Relaxed structures: R-3m Ba2NF(10-14) on I-42d MgGeP2(001)

2 cells of Ba2NF(10-14) on 2 of MgGeP2(001), with [1-210] along [110]; the film is strained by +2.2% and +1.4% in the plane and −0.7% along its normal. The learned potential PET-MAD placed the film on the substrate, for up to three pairs of terminations. DFT then relaxed up to 6 Å on each side of the interface, with the rest of the substrate held and the rest of the film rigid, and the same atoms of each slab alone.

The interface (32 Ba, 16 F, 14 Ge, 14 Mg, 16 N and 28 P atoms), relaxed in r2SCAN+rVV10:
120
Lattice="5.7457 5.7457 0 -5.7457 5.7457 0 0 0 53.76" pbc="T T F"
P -3.961 5.027 6.996
P 1.785 5.027 6.996
Mg 2.581 3.058 8.287
Mg 2.581 8.804 8.287
Ge -5.311 5.415 8.639
Ge 0.434 5.415 8.639
P -1.265 4.212 9.675
P -1.265 9.957 9.675
P 1.267 1.48 9.779
P 1.267 7.225 9.779
Mg -2.804 5.753 11.023
Mg 2.942 5.753 11.023
Ge -0.015 2.866 11.137
Ge -0.015 8.612 11.137
P -1.438 1.596 12.437
P 1.465 4.161 12.388
P -1.438 7.342 12.437
P 1.465 9.907 12.388
Mg 0 0 13.737
Ge -2.873 2.873 13.737
Ge 2.873 2.873 13.737
Mg 0 5.746 13.737
P -1.61 4.309 15.061
P 4.136 4.309 15.061
P -4.136 7.182 15.061
P 1.61 7.182 15.061
Mg 0 2.873 16.384
Ge -2.873 5.746 16.384
Ge 2.873 5.746 16.384
Mg 0 8.619 16.384
P -4.309 4.483 17.708
P 1.436 4.483 17.708
P -1.436 7.009 17.708
P 4.309 7.009 17.708
Ge 0 0 19.031
Mg -2.873 2.873 19.031
Mg 2.873 2.873 19.031
Ge 0 5.746 19.031
P -1.266 4.292 20.309
P 1.297 1.433 20.37
P 1.272 7.193 20.351
P -1.283 10.04 20.395
Ge 0.019 2.905 21.649
Mg -2.8 5.732 21.665
Mg 2.785 5.698 21.719
Ge -0.036 8.551 21.724
P -1.429 1.577 22.934
P 1.396 9.889 23.039
P 1.266 4.235 23.109
P -1.452 7.323 23.15
Mg -5.024 6.424 23.888
Ge -2.46 3.285 24.123
Ge 3.049 3.229 24.298
Mg -0.614 5.257 24.757
P 1.939 7.466 25.389
P -3.775 7.456 25.768
N -0.659 5.147 26.814
Ba -0.871 2.092 26.958
Ba -3.569 4.71 27.05
N 2.092 7.613 26.987
Ba -0.824 7.714 27.028
Ba 1.905 4.729 27.082
F 5.153 5.201 27.322
F 0.713 3.108 28.629
Ba -0.815 4.882 29.725
N -3.5 4.685 29.785
N -0.768 7.649 29.836
Ba 1.964 7.758 29.833
F -1.143 1.658 29.925
F 2.301 5.028 29.871
Ba -0.695 10.439 29.915
Ba -3.468 7.433 29.97
F -0.739 4.718 32.636
Ba -3.657 4.849 32.57
N -3.607 7.587 32.64
F 2.134 7.591 32.636
Ba -0.784 7.722 32.57
N -0.734 10.46 32.64
Ba -0.676 1.685 32.696
Ba 2.197 4.558 32.696
N -0.712 1.819 35.442
F -3.59 4.696 35.438
N 2.161 4.692 35.442
F -0.717 7.569 35.438
Ba -3.635 7.7 35.372
Ba -0.762 10.573 35.372
Ba -0.654 4.536 35.498
Ba 2.219 7.409 35.498
Ba -0.74 1.932 38.175
N -0.69 4.67 38.245
Ba 2.133 4.805 38.175
F -3.568 7.547 38.24
N 2.183 7.543 38.245
F -0.695 10.42 38.24
Ba -3.505 4.514 38.3
Ba -0.632 7.387 38.3
F -0.673 1.779 41.043
N -3.541 4.648 41.047
F 2.2 4.652 41.043
Ba -0.718 4.783 40.977
N -0.668 7.521 41.047
Ba 2.155 7.656 40.977
Ba -3.483 7.365 41.102
Ba -0.61 10.238 41.102
Ba -3.594 4.668 43.812
Ba -0.721 7.541 43.812
Ba -0.508 1.587 43.906
Ba 2.365 4.46 43.906
N -3.466 7.419 43.923
N -0.593 10.292 43.923
F -0.637 4.565 43.977
F 2.236 7.438 43.977
N -0.712 1.715 46.433
N 2.161 4.588 46.433
F -3.473 4.534 46.608
F -0.6 7.407 46.608
Ba -3.545 7.539 46.565
Ba -0.672 10.412 46.565
Ba -0.453 4.324 46.744
Ba 2.42 7.197 46.744

The strained slab of R-3m Ba2NF(10-14) alone (32 Ba, 16 F and 16 N atoms), relaxed in r2SCAN+rVV10:
64
Lattice="5.7457 5.7457 0 -5.7457 5.7457 0 0 0 33.6" pbc="T T F"
Ba 1.971 4.867 6.949
Ba -0.899 1.992 6.951
Ba -3.532 4.572 7.1
Ba -0.663 7.448 7.102
F -3.594 7.627 7.095
F -0.725 10.498 7.094
N -0.642 4.652 7.264
N 2.232 7.527 7.264
F -0.728 1.8 9.667
N -3.641 4.71 9.741
F 2.145 4.674 9.667
N -0.771 7.585 9.741
Ba -0.832 4.773 9.784
Ba -3.519 7.47 9.837
Ba 2.043 7.644 9.783
Ba -0.645 10.341 9.837
Ba -3.649 4.793 12.533
Ba -0.776 7.666 12.533
F -0.731 4.662 12.599
N -3.599 7.531 12.603
F 2.142 7.535 12.599
N -0.726 10.404 12.603
Ba -0.668 1.629 12.659
Ba 2.205 4.502 12.659
Ba -3.627 7.644 15.335
Ba -0.754 10.517 15.335
N -0.704 1.763 15.405
F -3.582 4.64 15.401
N 2.169 4.636 15.405
F -0.709 7.513 15.401
Ba -0.646 4.48 15.461
Ba 2.227 7.353 15.461
Ba -0.732 1.876 18.138
Ba 2.141 4.749 18.138
N -0.682 4.614 18.208
F -3.56 7.491 18.203
N 2.191 7.487 18.208
F -0.687 10.364 18.203
Ba -3.497 4.458 18.263
Ba -0.624 7.331 18.263
Ba -0.71 4.727 20.94
Ba 2.163 7.6 20.94
F -0.665 1.723 21.006
N -3.533 4.592 21.01
F 2.208 4.596 21.006
N -0.66 7.465 21.01
Ba -3.475 7.309 21.065
Ba -0.602 10.182 21.065
Ba -3.586 4.612 23.775
Ba -0.713 7.485 23.775
Ba -0.5 1.531 23.869
Ba 2.373 4.404 23.869
F -0.629 4.509 23.94
N -3.458 7.363 23.886
F 2.244 7.382 23.94
N -0.585 10.236 23.886
N -0.704 1.659 26.396
N 2.169 4.531 26.396
Ba -3.537 7.483 26.528
Ba -0.664 10.356 26.528
F -3.465 4.478 26.57
F -0.592 7.351 26.57
Ba -0.445 4.268 26.707
Ba 2.428 7.141 26.707
